Relaxed structures from a DFT study of these cases:
- tricarbonyl(trimethylenemethane)ruthenium adsorbed on a full inhibitor layer of acetic acid (bound by AcOH → C2H3O* + O* + ½ H2; 3.9 per nm²) on bare Mo(110)
- the reaction Ru(tmm)(CO)3 → C7H5O3Ru* + H* (by C-H scission; Ru(tmm)(CO)3 = tricarbonyl(trimethylenemethane)ruthenium) at a full inhibitor layer of acetic acid (bound by AcOH → C2H3O* + O* + ½ H2; 3.9 per nm²) on bare Mo(110)
- the reaction Ru(tmm)(CO)3 → Ru(tmm)(CO)2* + CO* (Ru(tmm)(CO)3 = tricarbonyl(trimethylenemethane)ruthenium) at a full inhibitor layer of acetic acid (bound by AcOH → C2H3O* + O* + ½ H2; 3.9 per nm²) on bare Mo(110)
- the reaction [O]* + Ru(tmm)(CO)3 → [O]Ru(tmm)(CO)2* + CO (Ru(tmm)(CO)3 = tricarbonyl(trimethylenemethane)ruthenium) at a full inhibitor layer of acetic acid (bound by AcOH → C2H3O* + O* + ½ H2; 3.9 per nm²) on bare Mo(110)
- tricarbonyl(trimethylenemethane)ruthenium adsorbed on a full inhibitor layer of acetic acid (bound by AcOH → C2H3O* + O* + ½ H2; 3.9 per nm²), less one molecule per cell, on bare Mo(110)
- the reaction [O]* + Ru(tmm)(CO)3 → [O]Ru(tmm)(CO)2* + CO (Ru(tmm)(CO)3 = tricarbonyl(trimethylenemethane)ruthenium) at a full inhibitor layer of acetic acid (bound by AcOH → C2H3O* + O* + ½ H2; 3.9 per nm²), less one molecule per cell, on bare Mo(110)
- the reaction Ru(tmm)(CO)3 → C7H5O3Ru* + H* (by C-H scission; Ru(tmm)(CO)3 = tricarbonyl(trimethylenemethane)ruthenium) at a full inhibitor layer of acetic acid (bound by AcOH → C2H3O* + O* + ½ H2; 3.9 per nm²), less one molecule per cell, on bare Mo(110)
- the reaction Ru(tmm)(CO)3 → Ru(tmm)(CO)2* + CO* (Ru(tmm)(CO)3 = tricarbonyl(trimethylenemethane)ruthenium) at a full inhibitor layer of acetic acid (bound by AcOH → C2H3O* + O* + ½ H2; 3.9 per nm²), less one molecule per cell, on bare Mo(110)

They can include metastable forms and reference structures, such as a clean host or a free molecule. Learned potentials proposed many of the starting structures, and made any amorphous part.

A slab (C17H21Mo88O13Ru), relaxed in r2SCAN+rVV10 with the first 44 atoms held:
140
Lattice="12.9631 0 0 -6.1003 11.8623 0 0 0 27.5" pbc="T T F"
Mo 6.482 0 6
Mo 9.15 0.539 6
Mo 11.819 1.078 6
Mo 1.525 1.618 6
Mo 4.194 2.157 6
Mo 6.863 2.696 6
Mo 9.532 3.235 6
Mo -0.762 3.774 6
Mo 1.906 4.314 6
Mo 4.575 4.853 6
Mo 7.244 5.392 6
Mo -3.05 5.931 6
Mo -0.381 6.47 6
Mo 2.288 7.01 6
Mo 4.957 7.549 6
Mo 7.625 8.088 6
Mo -2.669 8.627 6
Mo 0 9.166 6
Mo 2.669 9.706 6
Mo 5.338 10.245 6
Mo -4.957 10.784 6
Mo -2.288 11.323 6
Mo 0 0 8.223
Mo 2.669 0.539 8.223
Mo 5.338 1.078 8.223
Mo 8.007 1.618 8.223
Mo 10.676 2.157 8.223
Mo 0.381 2.696 8.223
Mo 3.05 3.235 8.223
Mo 5.719 3.774 8.223
Mo 8.388 4.314 8.223
Mo -1.906 4.853 8.223
Mo 0.763 5.392 8.223
Mo 3.431 5.931 8.223
Mo 6.1 6.47 8.223
Mo 8.769 7.01 8.223
Mo -1.525 7.549 8.223
Mo 1.144 8.088 8.223
Mo 3.813 8.627 8.223
Mo 6.482 9.166 8.223
Mo -3.813 9.706 8.223
Mo -1.144 10.245 8.223
Mo 1.525 10.784 8.223
Mo 4.194 11.323 8.223
Mo -0.759 3.745 10.435
Mo 1.887 4.318 10.418
Mo 4.605 4.861 10.441
Mo 9.902 5.91 10.401
Mo -0.379 6.461 10.446
Mo 0.04 9.172 10.402
Mo 5.326 10.254 10.445
Mo -4.912 10.779 10.445
Mo 0.386 11.85 10.422
Mo 9.137 0.555 10.494
Mo 11.828 1.056 10.462
Mo 1.532 1.613 10.452
Mo 4.175 2.166 10.468
Mo 6.843 2.721 10.463
Mo 9.522 3.239 10.501
Mo 7.273 5.407 10.459
Mo 2.313 7.031 10.47
Mo 4.981 7.534 10.489
Mo 7.615 8.097 10.476
Mo -2.654 8.629 10.469
Mo 2.68 9.722 10.499
Mo -2.268 11.35 10.494
Mo 0.767 5.416 12.538
Mo 12.926 0.052 12.578
Mo 10.667 2.187 12.65
Mo 3.069 3.268 12.579
Mo 5.727 3.815 12.594
Mo -1.835 4.9 12.634
Mo 3.368 5.905 12.649
Mo -1.536 7.599 12.579
Mo 6.606 9.203 12.637
Mo 2.655 0.58 12.718
Mo 5.413 1.114 12.705
Mo 7.926 1.589 12.707
Mo 0.247 2.768 12.688
Mo 8.396 4.334 12.696
Mo 6.032 6.471 12.746
Mo 8.88 6.998 12.714
Mo 1.171 8.104 12.717
Mo 3.889 8.697 12.674
Mo -3.917 9.778 12.66
Mo -1.15 10.284 12.681
Mo 1.475 10.777 12.691
Mo 4.243 11.197 12.808
H -0.69 8.718 13.738
O 9.129 2.791 13.822
O 1.819 6.499 13.841
O 4.441 7.046 13.845
O 8.751 0.153 13.909
O -0.272 4.345 13.881
O 11.496 0.614 14.208
C -0.449 1.535 14.239
C 4.511 2.4 14.153
O 9.536 5.444 14.177
C -2.412 6.412 14.194
O 6.681 7.905 14.245
C 8.037 8.256 14.222
O 3.164 2.027 14.26
C -2.17 11.032 14.337
O -3.528 11.06 14.34
C 1.542 9.395 14.444
C 4.011 9.831 14.714
H 4.497 8.871 14.95
H 0.639 9.274 15.053
H 5.794 3.855 15.151
H 4.637 10.556 15.247
C 2.627 9.768 15.265
C 4.954 3.177 15.364
C 0.076 1.805 15.612
H 1.001 2.381 15.566
C -1.853 6.546 15.581
C 8.472 8.616 15.615
H -1.199 7.414 15.662
H -3.433 8.861 15.661
C -1.627 11.291 15.71
H -0.541 11.385 15.714
H 4.126 3.773 15.758
H -1.262 5.652 15.806
Ru 8.27 0.501 16.038
C 8.057 2.396 16.025
H 7.896 9.467 15.993
H 4.024 0.336 16.128
H 0.269 0.864 16.137
H 5.311 2.492 16.143
H -0.661 2.377 16.184
O 7.972 3.502 16.318
H -2.658 6.621 16.314
H 8.276 7.759 16.269
H -1.916 10.458 16.362
C 2.408 10.13 16.612
C 9.929 0.675 16.914
H 1.467 9.808 17.051
H 3.253 10.078 17.291
C 7.203 0.473 17.556
O 10.76 0.826 17.696
O 6.609 0.438 18.541

A slab (C17H21Mo88O13Ru), relaxed in r2SCAN+rVV10 with the first 44 atoms held:
140
Lattice="12.9631 0 0 -6.1003 11.8623 0 0 0 27.5" pbc="T T F"
Mo 6.482 0 6
Mo 9.15 0.539 6
Mo 11.819 1.078 6
Mo 1.525 1.618 6
Mo 4.194 2.157 6
Mo 6.863 2.696 6
Mo 9.532 3.235 6
Mo -0.762 3.774 6
Mo 1.906 4.314 6
Mo 4.575 4.853 6
Mo 7.244 5.392 6
Mo -3.05 5.931 6
Mo -0.381 6.47 6
Mo 2.288 7.01 6
Mo 4.957 7.549 6
Mo 7.625 8.088 6
Mo -2.669 8.627 6
Mo 0 9.166 6
Mo 2.669 9.706 6
Mo 5.338 10.245 6
Mo -4.957 10.784 6
Mo -2.288 11.323 6
Mo 0 0 8.223
Mo 2.669 0.539 8.223
Mo 5.338 1.078 8.223
Mo 8.007 1.618 8.223
Mo 10.676 2.157 8.223
Mo 0.381 2.696 8.223
Mo 3.05 3.235 8.223
Mo 5.719 3.774 8.223
Mo 8.388 4.314 8.223
Mo -1.906 4.853 8.223
Mo 0.763 5.392 8.223
Mo 3.431 5.931 8.223
Mo 6.1 6.47 8.223
Mo 8.769 7.01 8.223
Mo -1.525 7.549 8.223
Mo 1.144 8.088 8.223
Mo 3.813 8.627 8.223
Mo 6.482 9.166 8.223
Mo -3.813 9.706 8.223
Mo -1.144 10.245 8.223
Mo 1.525 10.784 8.223
Mo 4.194 11.323 8.223
Mo 1.538 1.624 10.445
Mo 6.851 2.709 10.448
Mo -0.764 3.758 10.445
Mo 1.89 4.328 10.417
Mo 4.598 4.85 10.426
Mo 7.272 5.402 10.443
Mo 9.887 5.93 10.437
Mo 0.039 9.167 10.401
Mo 0.382 11.842 10.404
Mo 9.143 0.546 10.5
Mo 11.836 1.073 10.466
Mo 4.179 2.169 10.457
Mo 9.523 3.247 10.503
Mo -0.388 6.469 10.451
Mo 2.323 7.032 10.472
Mo 4.982 7.532 10.486
Mo 7.612 8.112 10.476
Mo -2.652 8.636 10.482
Mo 2.68 9.708 10.497
Mo 5.322 10.252 10.456
Mo -4.914 10.791 10.455
Mo -2.273 11.345 10.49
Mo 0.773 5.418 12.542
Mo -0.005 0.098 12.566
Mo 3.083 3.268 12.58
Mo 5.746 3.793 12.592
Mo 3.396 5.906 12.645
Mo -1.518 7.593 12.602
Mo 6.583 9.226 12.644
Mo 2.677 0.616 12.735
Mo 5.418 1.074 12.656
Mo 7.957 1.565 12.688
Mo 10.667 2.242 12.681
Mo 0.28 2.799 12.692
Mo 8.414 4.268 12.686
Mo -1.84 4.924 12.66
Mo 6.05 6.432 12.652
Mo 8.846 7.05 12.735
Mo 1.132 8.064 12.683
Mo 3.9 8.724 12.743
Mo -3.9 9.799 12.705
Mo -1.125 10.263 12.7
Mo 1.522 10.704 12.712
Mo 4.273 11.293 12.719
O 8.758 0.112 13.813
O 1.85 6.483 13.835
O 4.553 7.011 13.829
H -0.573 8.717 13.773
O 9.109 2.767 13.868
O -0.265 4.368 13.893
C 4.6 2.393 14.112
O 7.098 7.67 14.092
O 11.482 0.688 14.15
C -0.427 1.573 14.235
O 9.481 5.478 14.179
C -2.449 6.428 14.209
O 3.247 2.088 14.291
C 8.165 8.57 14.254
O -3.46 11.123 14.348
C -2.093 11.109 14.34
C 1.975 9.353 14.412
C 4.473 9.785 14.706
H 1.236 8.604 14.777
H 5.993 3.882 14.925
H 4.38 10.863 14.869
C 3.255 9.042 15.066
H 5.364 9.429 15.225
C 5.178 3.196 15.25
C 0.04 1.772 15.64
C -1.935 6.61 15.607
H 0.916 2.42 15.67
H 4.405 3.802 15.731
H -1.369 7.536 15.706
C 8.439 8.784 15.714
C -1.561 11.433 15.702
H -0.479 11.517 15.705
H -1.267 5.774 15.845
H -3.498 9.102 15.882
H 5.66 2.543 15.982
H 4.083 0.493 16.077
H 0.301 0.807 16.089
H 7.782 9.562 16.116
H -0.761 2.226 16.233
H 2.456 7.36 16.167
C 3.176 8.168 16.193
H -2.756 6.607 16.326
H 8.249 7.858 16.263
H -1.849 10.628 16.389
C 7.901 0.154 16.521
O 7.657 1.275 16.55
Ru 2.239 10.144 16.605
H 4.094 7.957 16.731
C 0.691 9.455 17.432
O -0.219 9.049 18.007
C 3.288 10.393 18.147
O 3.892 10.498 19.119

A slab (C10H15Mo88O10), relaxed in r2SCAN+rVV10 with the first 44 atoms held:
123
Lattice="12.9631 0 0 -6.1003 11.8623 0 0 0 25" pbc="T T F"
Mo 6.482 0 6
Mo 9.15 0.539 6
Mo 11.819 1.078 6
Mo 1.525 1.618 6
Mo 4.194 2.157 6
Mo 6.863 2.696 6
Mo 9.532 3.235 6
Mo -0.762 3.774 6
Mo 1.906 4.314 6
Mo 4.575 4.853 6
Mo 7.244 5.392 6
Mo -3.05 5.931 6
Mo -0.381 6.47 6
Mo 2.288 7.01 6
Mo 4.957 7.549 6
Mo 7.625 8.088 6
Mo -2.669 8.627 6
Mo 0 9.166 6
Mo 2.669 9.706 6
Mo 5.338 10.245 6
Mo -4.957 10.784 6
Mo -2.288 11.323 6
Mo 0 0 8.223
Mo 2.669 0.539 8.223
Mo 5.338 1.078 8.223
Mo 8.007 1.618 8.223
Mo 10.676 2.157 8.223
Mo 0.381 2.696 8.223
Mo 3.05 3.235 8.223
Mo 5.719 3.774 8.223
Mo 8.388 4.314 8.223
Mo -1.906 4.853 8.223
Mo 0.763 5.392 8.223
Mo 3.431 5.931 8.223
Mo 6.1 6.47 8.223
Mo 8.769 7.01 8.223
Mo -1.525 7.549 8.223
Mo 1.144 8.088 8.223
Mo 3.813 8.627 8.223
Mo 6.482 9.166 8.223
Mo -3.813 9.706 8.223
Mo -1.144 10.245 8.223
Mo 1.525 10.784 8.223
Mo 4.194 11.323 8.223
Mo 1.889 4.323 10.434
Mo 9.902 5.913 10.419
Mo 2.312 7.024 10.447
Mo 0.022 9.156 10.363
Mo 5.343 10.263 10.429
Mo 0.389 11.826 10.419
Mo 9.16 0.556 10.499
Mo 11.837 1.065 10.472
Mo 1.533 1.62 10.464
Mo 4.175 2.165 10.471
Mo 6.854 2.713 10.472
Mo 9.519 3.249 10.512
Mo -0.755 3.745 10.454
Mo 4.604 4.858 10.457
Mo 7.263 5.414 10.474
Mo -0.388 6.465 10.46
Mo 4.975 7.551 10.495
Mo 7.612 8.101 10.491
Mo -2.653 8.628 10.482
Mo 2.68 9.71 10.453
Mo -4.91 10.785 10.457
Mo -2.281 11.342 10.483
Mo 12.924 0.056 12.593
Mo 3.073 3.269 12.609
Mo 5.723 3.822 12.608
Mo 0.762 5.424 12.562
Mo -1.506 7.626 12.596
Mo 1.131 8.084 12.625
Mo 3.915 8.714 12.606
Mo -1.118 10.265 12.643
Mo 1.452 10.709 12.569
Mo 2.646 0.589 12.75
Mo 5.395 1.088 12.66
Mo 7.928 1.557 12.695
Mo 10.629 2.228 12.685
Mo 0.237 2.776 12.7
Mo 8.384 4.306 12.718
Mo -1.847 4.896 12.657
Mo 3.373 5.902 12.678
Mo 8.884 6.995 12.727
Mo 6.604 9.224 12.662
Mo -3.898 9.777 12.681
Mo 4.165 11.263 12.7
Mo 6.043 6.491 12.769
O 1.822 6.616 13.816
O 4.419 7.164 13.808
O 2.56 11.839 13.807
O 9.058 2.746 13.878
O -0.262 4.358 13.899
O 11.418 0.565 14.134
C 4.583 2.378 14.136
C -0.546 1.518 14.231
O 9.552 5.443 14.209
C -2.416 6.424 14.179
C 8.034 8.258 14.234
O 3.226 2.045 14.292
O 6.676 7.917 14.262
C -2.063 11.031 14.329
O -3.432 11.059 14.347
H 5.972 3.776 15.074
C 5.147 3.091 15.34
C -1.8 6.655 15.527
H -1.157 7.54 15.515
C -0.107 1.747 15.643
C 8.468 8.626 15.626
H 0.75 2.42 15.678
H -3.445 8.902 15.667
C -1.502 11.34 15.688
H -0.419 11.447 15.668
H 4.371 3.673 15.846
H -1.179 5.791 15.786
H 5.584 2.373 16.043
H 7.869 9.458 16.006
H 4.135 0.383 16.094
H 0.172 0.794 16.105
H -0.927 2.187 16.219
H -2.569 6.781 16.292
H 8.296 7.764 16.281
H -1.76 10.515 16.363

A slab (C17H21Mo88O13Ru, net moment 0.8 μB), relaxed in r2SCAN+rVV10 with the first 44 atoms held:
140
Lattice="12.9631 0 0 -6.1003 11.8623 0 0 0 27.5" pbc="T T F"
Mo 6.482 0 6
Mo 9.15 0.539 6
Mo 11.819 1.078 6
Mo 1.525 1.618 6
Mo 4.194 2.157 6
Mo 6.863 2.696 6
Mo 9.532 3.235 6
Mo -0.762 3.774 6
Mo 1.906 4.314 6
Mo 4.575 4.853 6
Mo 7.244 5.392 6
Mo -3.05 5.931 6
Mo -0.381 6.47 6
Mo 2.288 7.01 6
Mo 4.957 7.549 6
Mo 7.625 8.088 6
Mo -2.669 8.627 6
Mo 0 9.166 6
Mo 2.669 9.706 6
Mo 5.338 10.245 6
Mo -4.957 10.784 6
Mo -2.288 11.323 6
Mo 0 0 8.223
Mo 2.669 0.539 8.223
Mo 5.338 1.078 8.223
Mo 8.007 1.618 8.223
Mo 10.676 2.157 8.223
Mo 0.381 2.696 8.223
Mo 3.05 3.235 8.223
Mo 5.719 3.774 8.223
Mo 8.388 4.314 8.223
Mo -1.906 4.853 8.223
Mo 0.763 5.392 8.223
Mo 3.431 5.931 8.223
Mo 6.1 6.47 8.223
Mo 8.769 7.01 8.223
Mo -1.525 7.549 8.223
Mo 1.144 8.088 8.223
Mo 3.813 8.627 8.223
Mo 6.482 9.166 8.223
Mo -3.813 9.706 8.223
Mo -1.144 10.245 8.223
Mo 1.525 10.784 8.223
Mo 4.194 11.323 8.223
Mo -0.758 3.745 10.436
Mo 1.887 4.318 10.42
Mo 4.605 4.862 10.441
Mo 9.902 5.911 10.402
Mo -0.378 6.461 10.447
Mo 0.04 9.169 10.4
Mo 5.323 10.258 10.449
Mo -4.912 10.78 10.446
Mo 0.386 11.849 10.416
Mo 9.134 0.556 10.498
Mo 11.827 1.058 10.464
Mo 1.531 1.613 10.453
Mo 4.175 2.167 10.466
Mo 6.844 2.722 10.458
Mo 9.524 3.24 10.502
Mo 7.274 5.407 10.459
Mo 2.315 7.031 10.471
Mo 4.982 7.534 10.488
Mo 7.614 8.099 10.476
Mo -2.654 8.628 10.469
Mo 2.681 9.722 10.5
Mo -2.27 11.348 10.493
Mo 0.767 5.417 12.54
Mo 12.922 0.051 12.578
Mo 3.071 3.268 12.582
Mo 5.728 3.814 12.591
Mo -1.835 4.9 12.634
Mo -1.534 7.601 12.58
Mo 6.609 9.203 12.636
Mo 2.655 0.581 12.72
Mo 5.41 1.112 12.686
Mo 7.935 1.583 12.698
Mo 10.664 2.193 12.652
Mo 0.245 2.768 12.691
Mo 8.396 4.326 12.697
Mo 3.367 5.904 12.65
Mo 6.033 6.472 12.745
Mo 8.88 6.999 12.715
Mo 1.17 8.106 12.722
Mo 3.893 8.701 12.673
Mo -3.913 9.78 12.66
Mo -1.142 10.286 12.677
Mo 1.477 10.771 12.688
Mo 4.232 11.207 12.815
H -0.667 8.715 13.731
O 9.121 2.784 13.83
O 1.821 6.499 13.843
O 4.442 7.046 13.842
O 8.714 0.151 13.935
O -0.271 4.348 13.882
C 4.527 2.396 14.148
O 11.518 0.592 14.219
C -0.452 1.537 14.243
O 9.54 5.442 14.175
C -2.414 6.416 14.194
O 6.682 7.905 14.247
C 8.037 8.254 14.224
O 3.178 2.029 14.262
C -2.147 11.042 14.334
O -3.505 11.06 14.343
C 1.551 9.399 14.458
C 4.022 9.828 14.71
H 4.508 8.863 14.928
H 5.829 3.835 15.146
H 0.652 9.277 15.072
H 4.657 10.539 15.25
C 2.644 9.757 15.271
C 4.985 3.162 15.361
C 0.077 1.818 15.613
H 0.995 2.404 15.561
C -1.857 6.554 15.581
C 8.473 8.62 15.615
H -1.223 7.436 15.668
H -3.431 8.862 15.658
C -1.597 11.316 15.702
H -0.512 11.421 15.698
H 4.165 3.762 15.766
H -1.245 5.672 15.8
H 7.9 9.474 15.989
H 4.047 0.358 16.119
Ru 8.323 0.478 16.12
H 0.282 0.881 16.14
C 8.104 2.377 16.105
H 5.342 2.47 16.134
H -0.663 2.385 16.186
H -2.664 6.605 16.315
H 8.275 7.767 16.274
O 8.016 3.485 16.384
H -1.87 10.483 16.362
C 2.446 10.11 16.627
C 10.005 0.655 16.975
H 1.512 9.779 17.075
H 3.302 10.029 17.291
C 7.294 0.436 17.661
O 10.847 0.756 17.751
O 6.707 0.396 18.65

A slab (C17H21Mo88O13Ru), relaxed in r2SCAN+rVV10 with the first 44 atoms held:
140
Lattice="12.9631 0 0 -6.1003 11.8623 0 0 0 27.5" pbc="T T F"
Mo 6.482 0 6
Mo 9.15 0.539 6
Mo 11.819 1.078 6
Mo 1.525 1.618 6
Mo 4.194 2.157 6
Mo 6.863 2.696 6
Mo 9.532 3.235 6
Mo -0.762 3.774 6
Mo 1.906 4.314 6
Mo 4.575 4.853 6
Mo 7.244 5.392 6
Mo -3.05 5.931 6
Mo -0.381 6.47 6
Mo 2.288 7.01 6
Mo 4.957 7.549 6
Mo 7.625 8.088 6
Mo -2.669 8.627 6
Mo 0 9.166 6
Mo 2.669 9.706 6
Mo 5.338 10.245 6
Mo -4.957 10.784 6
Mo -2.288 11.323 6
Mo 0 0 8.223
Mo 2.669 0.539 8.223
Mo 5.338 1.078 8.223
Mo 8.007 1.618 8.223
Mo 10.676 2.157 8.223
Mo 0.381 2.696 8.223
Mo 3.05 3.235 8.223
Mo 5.719 3.774 8.223
Mo 8.388 4.314 8.223
Mo -1.906 4.853 8.223
Mo 0.763 5.392 8.223
Mo 3.431 5.931 8.223
Mo 6.1 6.47 8.223
Mo 8.769 7.01 8.223
Mo -1.525 7.549 8.223
Mo 1.144 8.088 8.223
Mo 3.813 8.627 8.223
Mo 6.482 9.166 8.223
Mo -3.813 9.706 8.223
Mo -1.144 10.245 8.223
Mo 1.525 10.784 8.223
Mo 4.194 11.323 8.223
Mo 6.864 2.704 10.449
Mo 1.899 4.325 10.428
Mo 4.609 4.84 10.421
Mo 9.9 5.931 10.444
Mo 2.32 7.038 10.427
Mo 0.014 9.161 10.361
Mo 0.384 11.819 10.418
Mo 9.151 0.547 10.498
Mo 11.826 1.077 10.475
Mo 1.54 1.64 10.464
Mo 4.179 2.157 10.463
Mo 9.52 3.25 10.508
Mo -0.751 3.767 10.457
Mo 7.271 5.404 10.455
Mo -0.386 6.467 10.458
Mo 4.992 7.549 10.507
Mo 7.617 8.102 10.49
Mo -2.653 8.641 10.487
Mo 2.693 9.705 10.459
Mo 5.327 10.255 10.461
Mo -4.941 10.781 10.467
Mo -2.307 11.348 10.461
Mo -0.014 0.139 12.593
Mo 5.402 1.078 12.634
Mo 3.104 3.308 12.646
Mo 5.732 3.784 12.592
Mo 0.811 5.442 12.573
Mo 3.411 5.884 12.587
Mo -1.509 7.598 12.625
Mo 1.183 8.093 12.589
Mo 1.473 10.707 12.602
Mo 2.657 0.607 12.716
Mo 7.938 1.554 12.691
Mo 10.67 2.245 12.709
Mo 0.284 2.824 12.696
Mo 8.419 4.246 12.689
Mo -1.808 4.916 12.678
Mo 6.097 6.426 12.663
Mo 8.887 6.993 12.699
Mo 3.925 8.686 12.735
Mo 6.471 9.316 12.721
Mo -3.915 9.772 12.682
Mo -1.119 10.228 12.71
Mo 4.194 11.262 12.704
O 8.642 0.001 13.822
O 9.084 2.732 13.88
O -0.233 4.393 13.919
O 1.89 6.633 13.893
O 4.498 7.002 13.878
O 11.384 0.711 14.116
C 4.602 2.339 14.135
O 7.182 7.571 14.078
C -0.496 1.58 14.227
O 9.522 5.449 14.178
C -2.416 6.406 14.222
C 8.152 8.563 14.212
C 0.033 9.341 14.188
O 3.232 2.041 14.279
O -3.438 11.089 14.327
C -2.073 11.113 14.346
C 4.765 9.63 14.65
H 5.865 9.868 14.716
H 4.329 10.633 14.827
H 5.973 3.671 15.186
O 0.233 9.12 15.347
C 5.217 2.896 15.391
Ru 3.283 6.21 15.428
H 2.362 8.614 15.482
C -0.076 1.799 15.644
C -1.882 6.551 15.613
H 0.827 2.409 15.689
H -1.204 7.401 15.703
C -4.424 8.77 15.653
C -1.576 11.455 15.715
H -0.507 11.656 15.732
H -3.341 8.837 15.75
H -1.321 5.644 15.863
C 4.446 8.902 15.945
H 5.738 2.114 15.952
H 4.439 3.338 16.018
H -4.828 9.712 16.027
H 3.962 0.436 16.123
H 0.125 0.837 16.13
C 3.152 8.211 16.117
H -0.871 2.308 16.198
H -2.698 6.654 16.331
H 8.163 7.947 16.264
H -1.758 10.59 16.365
C 2.035 5.504 16.579
C 4.62 5.815 16.625
H 6.241 9.515 16.905
C 5.306 8.979 16.975
H 2.829 8.216 17.155
O 1.242 5.066 17.291
O 5.454 5.582 17.385
H 5.077 8.507 17.924

A slab (C16H21Mo88O12Ru), relaxed in r2SCAN+rVV10 with the first 44 atoms held:
138
Lattice="12.9631 0 0 -6.1003 11.8623 0 0 0 27.5" pbc="T T F"
Mo 6.482 0 6
Mo 9.15 0.539 6
Mo 11.819 1.078 6
Mo 1.525 1.618 6
Mo 4.194 2.157 6
Mo 6.863 2.696 6
Mo 9.532 3.235 6
Mo -0.762 3.774 6
Mo 1.906 4.314 6
Mo 4.575 4.853 6
Mo 7.244 5.392 6
Mo -3.05 5.931 6
Mo -0.381 6.47 6
Mo 2.288 7.01 6
Mo 4.957 7.549 6
Mo 7.625 8.088 6
Mo -2.669 8.627 6
Mo 0 9.166 6
Mo 2.669 9.706 6
Mo 5.338 10.245 6
Mo -4.957 10.784 6
Mo -2.288 11.323 6
Mo 0 0 8.223
Mo 2.669 0.539 8.223
Mo 5.338 1.078 8.223
Mo 8.007 1.618 8.223
Mo 10.676 2.157 8.223
Mo 0.381 2.696 8.223
Mo 3.05 3.235 8.223
Mo 5.719 3.774 8.223
Mo 8.388 4.314 8.223
Mo -1.906 4.853 8.223
Mo 0.763 5.392 8.223
Mo 3.431 5.931 8.223
Mo 6.1 6.47 8.223
Mo 8.769 7.01 8.223
Mo -1.525 7.549 8.223
Mo 1.144 8.088 8.223
Mo 3.813 8.627 8.223
Mo 6.482 9.166 8.223
Mo -3.813 9.706 8.223
Mo -1.144 10.245 8.223
Mo 1.525 10.784 8.223
Mo 4.194 11.323 8.223
Mo 1.897 4.324 10.433
Mo 4.601 4.839 10.426
Mo 9.894 5.929 10.443
Mo 2.317 7.04 10.426
Mo 0.015 9.165 10.354
Mo 0.391 11.822 10.413
Mo 9.159 0.557 10.495
Mo 11.832 1.077 10.473
Mo 1.542 1.636 10.465
Mo 4.175 2.156 10.465
Mo 6.86 2.705 10.452
Mo 9.518 3.252 10.506
Mo -0.751 3.766 10.457
Mo 7.264 5.404 10.456
Mo -0.385 6.473 10.46
Mo 4.986 7.547 10.499
Mo 7.612 8.102 10.495
Mo -2.653 8.634 10.486
Mo 2.686 9.706 10.463
Mo 5.325 10.254 10.46
Mo -4.938 10.777 10.469
Mo -2.292 11.337 10.477
Mo -0.01 0.131 12.597
Mo 5.399 1.057 12.636
Mo 5.725 3.775 12.593
Mo 0.802 5.447 12.571
Mo 3.42 5.866 12.589
Mo -1.487 7.613 12.601
Mo 1.158 8.108 12.6
Mo -1.114 10.251 12.642
Mo 1.47 10.696 12.567
Mo 2.64 0.599 12.735
Mo 7.94 1.556 12.682
Mo 10.668 2.241 12.705
Mo 0.281 2.827 12.691
Mo 3.108 3.296 12.669
Mo 8.415 4.244 12.695
Mo -1.821 4.921 12.678
Mo 6.093 6.422 12.663
Mo 8.885 6.984 12.702
Mo 3.916 8.679 12.73
Mo 6.469 9.313 12.712
Mo -3.903 9.765 12.695
Mo 4.199 11.257 12.706
O 2.53 11.853 13.801
O 9.08 2.73 13.881
O -0.235 4.401 13.917
O 1.871 6.668 13.871
O 4.486 7.001 13.882
O 11.374 0.718 14.114
O 7.173 7.571 14.072
C -0.495 1.576 14.223
C 4.624 2.317 14.153
O 9.542 5.444 14.207
C -2.431 6.428 14.192
C 8.128 8.575 14.217
O 3.255 2.006 14.291
C -2.054 10.993 14.334
O -3.416 11.077 14.344
C 4.701 9.625 14.653
H 5.806 9.814 14.74
H 4.301 10.648 14.815
H 6.004 3.597 15.251
C 5.23 2.838 15.43
Ru 3.241 6.21 15.406
H 2.249 8.604 15.43
C -0.081 1.802 15.641
C -1.854 6.68 15.553
H -1.22 7.572 15.55
H 0.834 2.394 15.686
C -4.501 8.795 15.669
C -1.48 11.243 15.699
H -0.393 11.311 15.677
H -1.231 5.824 15.836
H -3.426 8.9 15.804
C 4.324 8.921 15.948
H 5.721 2.03 15.982
H -4.95 9.723 16.029
H 4.191 0.29 16.131
H 0.095 0.842 16.139
H 4.451 3.285 16.054
C 3.032 8.212 16.091
H -0.869 2.336 16.183
H -2.643 6.799 16.298
H 8.093 7.961 16.269
H -1.763 10.411 16.355
C 1.984 5.468 16.521
C 4.566 5.813 16.618
C 5.153 9.005 17.003
H 6.096 9.53 16.951
H 2.69 8.215 17.124
O 1.191 5.004 17.218
O 5.393 5.59 17.389
H 4.894 8.547 17.951
